Relaxed structures: P6/mmm LaZn5(0001) on F-43m SiGe(110)

4 cells of LaZn5(0001) on 5 of SiGe(110), with [11-20] along [001]; the film is strained by +4.3% and +2.2% in the plane and −3.1% along its normal. The learned potential PET-MAD placed the film on the substrate, for up to three pairs of terminations. DFT then relaxed up to 6 Å on each side of the interface, with the rest of the substrate held and the rest of the film rigid, and the same atoms of each slab alone.

The interface (60 Ge, 10 H, 12 La, 60 Si and 60 Zn atoms), relaxed in r2SCAN+rVV10:
202
Lattice="0 5.5305 0 -19.5533 0 0 0 0 48" pbc="T T F"
H -17.591 3.64 6.524
H -13.681 3.64 6.524
H -9.77 3.64 6.524
H -5.86 3.64 6.524
H -1.949 3.64 6.524
H -19.54 0.519 6.554
H -15.629 0.519 6.554
H -11.718 0.519 6.554
H -7.808 0.519 6.554
H -3.897 0.519 6.554
Si -19.546 1.399 7.761
Si -15.635 1.399 7.761
Si -11.725 1.399 7.761
Si -7.814 1.399 7.761
Si -3.903 1.399 7.761
Ge -17.59 2.748 7.776
Ge -13.68 2.748 7.776
Ge -9.769 2.748 7.776
Ge -5.858 2.748 7.776
Ge -1.948 2.748 7.776
Ge -19.546 0.002 9.696
Ge -15.635 0.002 9.696
Ge -11.725 0.002 9.696
Ge -7.814 0.002 9.696
Ge -3.903 0.002 9.696
Si -17.592 4.153 9.696
Si -13.681 4.153 9.696
Si -9.771 4.153 9.696
Si -5.86 4.153 9.696
Si -1.95 4.153 9.696
Si -19.551 1.384 11.649
Si -15.64 1.384 11.649
Si -11.729 1.384 11.649
Si -7.819 1.384 11.649
Si -3.908 1.384 11.649
Ge -17.594 2.767 11.651
Ge -13.683 2.767 11.651
Ge -9.773 2.767 11.651
Ge -5.862 2.767 11.651
Ge -1.952 2.767 11.651
Ge -15.643 0 13.605
Ge -11.732 0 13.605
Ge -7.821 0 13.605
Ge -3.911 0 13.605
Ge 0 0 13.605
Si -17.598 4.148 13.605
Si -13.687 4.148 13.605
Si -9.777 4.148 13.605
Si -5.866 4.148 13.605
Si -1.955 4.148 13.605
Si -15.643 1.383 15.56
Si -11.732 1.383 15.56
Si -7.821 1.383 15.56
Si -3.911 1.383 15.56
Si 0 1.383 15.56
Ge -17.598 2.765 15.56
Ge -13.687 2.765 15.56
Ge -9.777 2.765 15.56
Ge -5.866 2.765 15.56
Ge -1.955 2.765 15.56
Ge -15.643 0 17.515
Ge -11.732 0 17.515
Ge -7.821 0 17.515
Ge -3.911 0 17.515
Ge 0 0 17.515
Si -17.598 4.148 17.515
Si -13.687 4.148 17.515
Si -9.777 4.148 17.515
Si -5.866 4.148 17.515
Si -1.955 4.148 17.515
Si -15.643 1.383 19.471
Si -11.732 1.383 19.471
Si -7.821 1.383 19.471
Si -3.911 1.383 19.471
Si 0 1.383 19.471
Ge -17.598 2.765 19.471
Ge -13.687 2.765 19.471
Ge -9.777 2.765 19.471
Ge -5.866 2.765 19.471
Ge -1.955 2.765 19.471
Ge -15.643 0 21.426
Ge -11.732 0 21.426
Ge -7.821 0 21.426
Ge -3.911 0 21.426
Ge 0 0 21.426
Si -17.598 4.148 21.426
Si -13.687 4.148 21.426
Si -9.777 4.148 21.426
Si -5.866 4.148 21.426
Si -1.955 4.148 21.426
Si -15.643 1.383 23.381
Si -11.732 1.383 23.381
Si -7.821 1.383 23.381
Si -3.911 1.383 23.381
Si 0 1.383 23.381
Ge -17.598 2.765 23.381
Ge -13.687 2.765 23.381
Ge -9.777 2.765 23.381
Ge -5.866 2.765 23.381
Ge -1.955 2.765 23.381
Si -17.608 4.136 25.333
Si -9.768 4.136 25.333
Si -13.688 4.162 25.324
Ge -15.644 5.512 25.303
Ge -11.732 5.512 25.304
Ge -3.912 5.501 25.312
Ge -7.819 0.002 25.356
Ge -0.005 0.002 25.355
Si -5.881 4.131 25.355
Si -1.942 4.132 25.355
Si -15.591 1.388 27.215
Si -11.787 1.388 27.215
Si -3.912 1.403 27.215
Ge -17.583 2.705 27.254
Ge -9.795 2.706 27.254
Ge -13.689 2.815 27.29
Ge -5.864 2.78 27.349
Ge -1.96 2.781 27.349
Si -7.817 1.351 27.351
Si -0.008 1.351 27.35
Ge -15.579 0.085 29.207
Ge -11.801 0.086 29.207
Ge -3.912 0.182 29.213
Si -17.379 4.084 29.178
Si -10.002 4.085 29.177
Ge -19.449 5.488 29.328
Ge -7.929 5.486 29.327
Si -5.843 4.087 29.394
Si -1.983 4.087 29.395
Si -13.69 3.845 29.491
Zn -5.255 2.417 31.117
Zn -2.579 2.415 31.114
Zn -15.84 3.269 31.119
Zn -11.544 3.27 31.117
Zn -16.887 0.488 31.416
Zn -10.497 0.49 31.417
La -13.692 0.729 31.508
La -18.982 3.15 31.477
La -8.404 3.153 31.479
Zn -6.978 0.429 31.576
Zn -0.858 0.426 31.575
La -3.918 5.275 32.039
Zn -16.175 1.921 33.416
Zn -11.212 1.922 33.416
Zn -16.104 4.595 33.386
Zn -11.283 4.595 33.385
Zn -18.557 0.385 33.479
Zn -8.83 0.386 33.479
Zn -3.916 2.568 33.513
Zn -13.694 3.325 33.502
Zn -6.338 1.74 33.575
Zn -1.496 1.739 33.575
Zn -6.555 4.441 33.587
Zn -1.279 4.439 33.586
Zn -16.911 0.404 35.492
Zn -10.477 0.405 35.492
La -13.694 0.478 35.523
Zn -15.355 3.233 35.511
Zn -12.033 3.233 35.511
Zn -5.525 3.165 35.52
Zn -2.309 3.165 35.52
Zn -7.178 0.386 35.568
Zn -0.657 0.384 35.568
La -18.543 3.146 35.588
La -8.845 3.147 35.589
La -3.917 0.365 35.767
Zn -18.583 0.402 37.577
Zn -8.807 0.402 37.577
Zn -16.138 1.786 37.573
Zn -11.247 1.788 37.573
Zn -6.362 1.786 37.573
Zn -1.47 1.788 37.573
Zn -13.695 3.167 37.577
Zn -3.918 3.167 37.577
Zn -16.135 4.554 37.573
Zn -11.25 4.551 37.573
Zn -6.359 4.554 37.573
Zn -1.473 4.551 37.573
Zn -16.939 0.402 39.544
Zn -10.455 0.405 39.542
Zn -7.162 0.402 39.544
Zn -0.678 0.405 39.542
Zn -15.343 3.171 39.542
Zn -12.05 3.167 39.544
Zn -5.566 3.171 39.542
Zn -2.274 3.167 39.544
La -13.692 0.405 39.64
La -3.915 0.405 39.64
La -18.58 3.17 39.64
La -8.803 3.17 39.64
Zn -18.587 0.414 41.58
Zn -8.81 0.414 41.58
Zn -16.132 1.779 41.603
Zn -11.239 1.79 41.605
Zn -6.355 1.779 41.603
Zn -1.463 1.79 41.605
Zn -13.698 3.179 41.58
Zn -3.922 3.179 41.58
Zn -11.243 4.544 41.603
Zn -1.467 4.544 41.603
Zn -16.128 4.555 41.605
Zn -6.351 4.555 41.605

The strained slab of P6/mmm LaZn5(0001) alone (12 La and 60 Zn atoms), relaxed in r2SCAN+rVV10:
72
Lattice="0 5.5305 0 -19.5533 0 0 0 0 24" pbc="T T F"
Zn -16.932 0.382 6.914
Zn -10.456 0.378 6.916
Zn -7.157 0.378 6.914
Zn -0.683 0.381 6.915
Zn -15.349 3.137 6.915
Zn -12.042 3.139 6.915
Zn -5.567 3.139 6.915
Zn -2.27 3.139 6.914
La -13.694 0.374 7.012
La -3.919 0.375 7.011
La -18.586 3.145 7.011
La -8.805 3.143 7.011
Zn -18.583 0.376 8.959
Zn -8.806 0.376 8.961
Zn -16.139 1.758 8.969
Zn -11.251 1.758 8.967
Zn -6.363 1.759 8.967
Zn -1.474 1.76 8.968
Zn -13.695 3.14 8.959
Zn -3.918 3.142 8.962
Zn -16.14 4.524 8.964
Zn -11.25 4.523 8.966
Zn -6.362 4.524 8.965
Zn -1.474 4.524 8.965
Zn -16.945 0.375 10.989
La -13.696 0.377 10.986
Zn -10.446 0.375 10.989
Zn -7.166 0.375 10.989
La -3.918 0.377 10.987
Zn -0.669 0.376 10.988
La -18.583 3.14 10.986
Zn -15.334 3.143 10.988
Zn -12.056 3.142 10.989
La -8.806 3.14 10.986
Zn -5.558 3.143 10.989
Zn -2.278 3.143 10.99
Zn -18.584 0.374 13.013
Zn -8.807 0.374 13.013
Zn -16.139 1.758 13.009
Zn -11.248 1.761 13.009
Zn -6.362 1.758 13.009
Zn -1.471 1.761 13.009
Zn -13.696 3.14 13.013
Zn -3.919 3.14 13.013
Zn -16.136 4.526 13.009
Zn -11.251 4.523 13.009
Zn -6.359 4.526 13.009
Zn -1.474 4.523 13.009
Zn -16.939 0.374 14.98
Zn -10.455 0.378 14.977
Zn -7.163 0.374 14.98
Zn -0.679 0.378 14.977
Zn -15.344 3.143 14.977
Zn -12.051 3.14 14.98
Zn -5.567 3.143 14.977
Zn -2.274 3.14 14.98
La -13.692 0.377 15.075
La -3.916 0.377 15.075
La -18.581 3.143 15.075
La -8.804 3.143 15.075
Zn -18.587 0.387 17.016
Zn -8.81 0.387 17.016
Zn -16.132 1.751 17.039
Zn -11.24 1.762 17.041
Zn -6.356 1.751 17.039
Zn -1.463 1.762 17.041
Zn -13.699 3.152 17.016
Zn -3.922 3.152 17.016
Zn -16.128 4.527 17.041
Zn -11.244 4.516 17.039
Zn -6.351 4.527 17.041
Zn -1.467 4.516 17.039

The interface (60 Ge, 10 H, 12 La, 60 Si and 60 Zn atoms), relaxed in r2SCAN+rVV10:
202
Lattice="0 5.5305 0 -19.5533 0 0 0 0 48" pbc="T T F"
H -17.591 3.64 6.645
H -13.681 3.64 6.645
H -9.77 3.64 6.645
H -5.86 3.64 6.645
H -1.949 3.64 6.645
H -19.54 0.519 6.675
H -15.629 0.519 6.675
H -11.718 0.519 6.675
H -7.808 0.519 6.675
H -3.897 0.519 6.675
Si -19.546 1.399 7.883
Si -15.635 1.399 7.883
Si -11.725 1.399 7.883
Si -7.814 1.399 7.883
Si -3.903 1.399 7.883
Ge -17.59 2.748 7.898
Ge -13.68 2.748 7.898
Ge -9.769 2.748 7.898
Ge -5.858 2.748 7.898
Ge -1.948 2.748 7.898
Ge -19.546 0.002 9.818
Ge -15.635 0.002 9.818
Ge -11.725 0.002 9.818
Ge -7.814 0.002 9.818
Ge -3.903 0.002 9.818
Si -17.592 4.153 9.817
Si -13.681 4.153 9.817
Si -9.771 4.153 9.817
Si -5.86 4.153 9.817
Si -1.95 4.153 9.817
Si -19.551 1.384 11.77
Si -15.64 1.384 11.77
Si -11.729 1.384 11.77
Si -7.819 1.384 11.77
Si -3.908 1.384 11.77
Ge -17.594 2.767 11.772
Ge -13.683 2.767 11.772
Ge -9.773 2.767 11.772
Ge -5.862 2.767 11.772
Ge -1.952 2.767 11.772
Ge -15.643 0 13.726
Ge -11.732 0 13.726
Ge -7.821 0 13.726
Ge -3.911 0 13.726
Ge 0 0 13.726
Si -17.598 4.148 13.726
Si -13.687 4.148 13.726
Si -9.777 4.148 13.726
Si -5.866 4.148 13.726
Si -1.955 4.148 13.726
Si -15.643 1.383 15.681
Si -11.732 1.383 15.681
Si -7.821 1.383 15.681
Si -3.911 1.383 15.681
Si 0 1.383 15.681
Ge -17.598 2.765 15.681
Ge -13.687 2.765 15.681
Ge -9.777 2.765 15.681
Ge -5.866 2.765 15.681
Ge -1.955 2.765 15.681
Ge -15.643 0 17.637
Ge -11.732 0 17.637
Ge -7.821 0 17.637
Ge -3.911 0 17.637
Ge 0 0 17.637
Si -17.598 4.148 17.637
Si -13.687 4.148 17.637
Si -9.777 4.148 17.637
Si -5.866 4.148 17.637
Si -1.955 4.148 17.637
Si -15.643 1.383 19.592
Si -11.732 1.383 19.592
Si -7.821 1.383 19.592
Si -3.911 1.383 19.592
Si 0 1.383 19.592
Ge -17.598 2.765 19.592
Ge -13.687 2.765 19.592
Ge -9.777 2.765 19.592
Ge -5.866 2.765 19.592
Ge -1.955 2.765 19.592
Ge -15.643 0 21.547
Ge -11.732 0 21.547
Ge -7.821 0 21.547
Ge -3.911 0 21.547
Ge 0 0 21.547
Si -17.598 4.148 21.547
Si -13.687 4.148 21.547
Si -9.777 4.148 21.547
Si -5.866 4.148 21.547
Si -1.955 4.148 21.547
Si -15.643 1.383 23.503
Si -11.732 1.383 23.503
Si -7.821 1.383 23.503
Si -3.911 1.383 23.503
Si 0 1.383 23.503
Ge -17.598 2.765 23.503
Ge -13.687 2.765 23.503
Ge -9.777 2.765 23.503
Ge -5.866 2.765 23.503
Ge -1.955 2.765 23.503
Si -17.591 4.17 25.433
Si -13.681 4.163 25.448
Si -9.781 4.156 25.45
Ge -7.814 5.498 25.419
Ge -3.905 5.509 25.44
Ge -15.634 0.03 25.491
Ge -11.733 0.008 25.46
Si -5.857 4.113 25.49
Si -1.952 4.136 25.463
Ge 0 5.522 25.454
Si -7.87 1.352 27.338
Si -3.872 1.334 27.396
Si -11.708 1.39 27.416
Si -0.004 1.37 27.404
Si -15.633 1.497 27.424
Ge -5.864 2.645 27.428
Ge -1.932 2.75 27.419
Ge -17.64 2.796 27.369
Ge -13.643 2.814 27.415
Ge -9.786 2.773 27.393
Ge -7.895 5.463 29.24
Si -17.657 4.213 29.291
Si -13.607 4.25 29.344
Ge -3.863 5.411 29.303
Ge -15.675 0.119 29.357
Si -5.936 4.034 29.359
Ge -11.544 0.147 29.476
Ge -0.061 0.175 29.492
Si -9.822 3.949 29.495
Si -1.799 3.986 29.491
Zn -10.434 2.091 31.125
Zn -0.675 2.105 31.129
Zn -17.506 0.573 31.31
Zn -7.714 3.5 31.267
Zn -13.065 0.607 31.44
Zn -3.245 0.93 31.401
Zn -7.798 0.958 31.383
Zn -17.609 3.125 31.352
Zn -13.033 3.13 31.355
Zn -3.209 3.449 31.441
Zn -15.278 4.365 31.509
Zn -5.485 5.139 31.538
La -10.394 4.817 33.113
La -0.593 4.84 33.14
Zn -18.597 2.073 33.325
Zn -8.818 2.054 33.32
La -15.323 1.805 33.419
Zn -2.216 2.017 33.38
Zn -12.017 2.099 33.356
La -5.53 2.23 33.428
Zn -16.998 4.586 33.382
Zn -13.595 4.613 33.422
Zn -3.792 4.945 33.425
Zn -7.239 4.983 33.38
Zn -17.788 0.599 35.35
Zn -12.809 0.614 35.357
Zn -7.997 0.712 35.417
Zn -3.038 0.699 35.437
Zn -10.399 2.042 35.38
Zn -0.611 2.024 35.392
Zn -17.765 3.361 35.432
Zn -12.813 3.372 35.442
Zn -8.01 3.472 35.356
Zn -3.034 3.457 35.376
Zn -15.309 4.709 35.397
Zn -5.532 4.885 35.392
La -15.293 2.038 37.438
La -5.516 2.038 37.438
La -10.405 4.803 37.438
La -0.628 4.803 37.438
Zn -18.546 2.032 37.46
Zn -12.041 2.037 37.462
Zn -8.769 2.032 37.46
Zn -2.264 2.037 37.462
Zn -16.929 4.802 37.462
Zn -13.658 4.797 37.46
Zn -7.153 4.802 37.462
Zn -3.881 4.797 37.46
Zn -17.739 0.654 39.471
Zn -12.851 0.657 39.468
Zn -7.963 0.654 39.471
Zn -3.075 0.657 39.468
Zn -10.401 2.034 39.481
Zn -0.624 2.034 39.481
Zn -17.739 3.422 39.468
Zn -12.851 3.419 39.471
Zn -7.963 3.422 39.468
Zn -3.075 3.419 39.471
Zn -15.289 4.799 39.481
Zn -5.513 4.799 39.481
La -15.292 2.036 41.402
La -5.516 2.036 41.402
La -10.404 4.802 41.402
La -0.627 4.802 41.402
Zn -18.525 2.039 41.514
Zn -12.054 2.035 41.51
Zn -8.748 2.039 41.514
Zn -2.277 2.035 41.51
Zn -16.942 4.8 41.51
Zn -13.637 4.805 41.514
Zn -7.166 4.8 41.51
Zn -3.86 4.805 41.514

The strained slab of P6/mmm LaZn5(0001) alone (12 La and 60 Zn atoms), relaxed in r2SCAN+rVV10:
72
Lattice="0 5.5305 0 -19.5533 0 0 0 0 24" pbc="T T F"
Zn -17.721 0.648 6.923
Zn -12.834 0.648 6.923
Zn -7.945 0.648 6.923
Zn -3.057 0.648 6.923
Zn -17.722 3.413 6.923
Zn -12.833 3.414 6.923
Zn -7.945 3.413 6.923
Zn -3.057 3.414 6.923
Zn -10.389 2.031 6.957
Zn -0.613 2.031 6.957
Zn -15.278 4.797 6.957
Zn -5.501 4.797 6.957
La -15.278 2.031 8.797
La -5.501 2.031 8.797
La -10.39 4.796 8.797
La -0.613 4.796 8.797
Zn -18.505 2.031 8.968
Zn -12.051 2.03 8.968
Zn -8.729 2.031 8.968
Zn -2.274 2.03 8.968
Zn -16.939 4.795 8.968
Zn -13.617 4.796 8.968
Zn -7.162 4.795 8.968
Zn -3.84 4.796 8.968
Zn -17.721 0.648 10.963
Zn -12.834 0.648 10.965
Zn -7.945 0.648 10.963
Zn -3.057 0.648 10.965
Zn -10.39 2.031 10.951
Zn -0.613 2.031 10.951
Zn -17.722 3.413 10.965
Zn -12.833 3.413 10.963
Zn -7.946 3.413 10.965
Zn -3.056 3.413 10.963
Zn -15.278 4.797 10.951
Zn -5.502 4.797 10.951
Zn -18.531 2.026 12.986
La -15.278 2.032 12.963
Zn -12.026 2.032 12.987
Zn -8.754 2.026 12.986
La -5.501 2.032 12.963
Zn -2.249 2.032 12.987
Zn -16.914 4.797 12.987
Zn -13.643 4.792 12.986
La -10.39 4.798 12.963
Zn -7.138 4.797 12.987
Zn -3.866 4.792 12.986
La -0.613 4.798 12.963
Zn -17.724 0.648 14.996
Zn -7.948 0.648 14.996
Zn -12.836 0.652 14.993
Zn -3.059 0.652 14.993
Zn -10.386 2.028 15.007
Zn -0.609 2.028 15.007
Zn -17.724 3.417 14.993
Zn -12.836 3.414 14.996
Zn -7.948 3.417 14.993
Zn -3.059 3.414 14.996
Zn -15.274 4.793 15.007
Zn -5.497 4.793 15.007
La -15.277 2.031 16.928
La -5.5 2.031 16.928
La -10.389 4.796 16.928
La -0.612 4.796 16.928
Zn -18.51 2.034 17.039
Zn -12.039 2.029 17.035
Zn -8.733 2.034 17.039
Zn -2.262 2.029 17.035
Zn -16.927 4.795 17.035
Zn -13.622 4.799 17.039
Zn -7.151 4.795 17.035
Zn -3.845 4.799 17.039
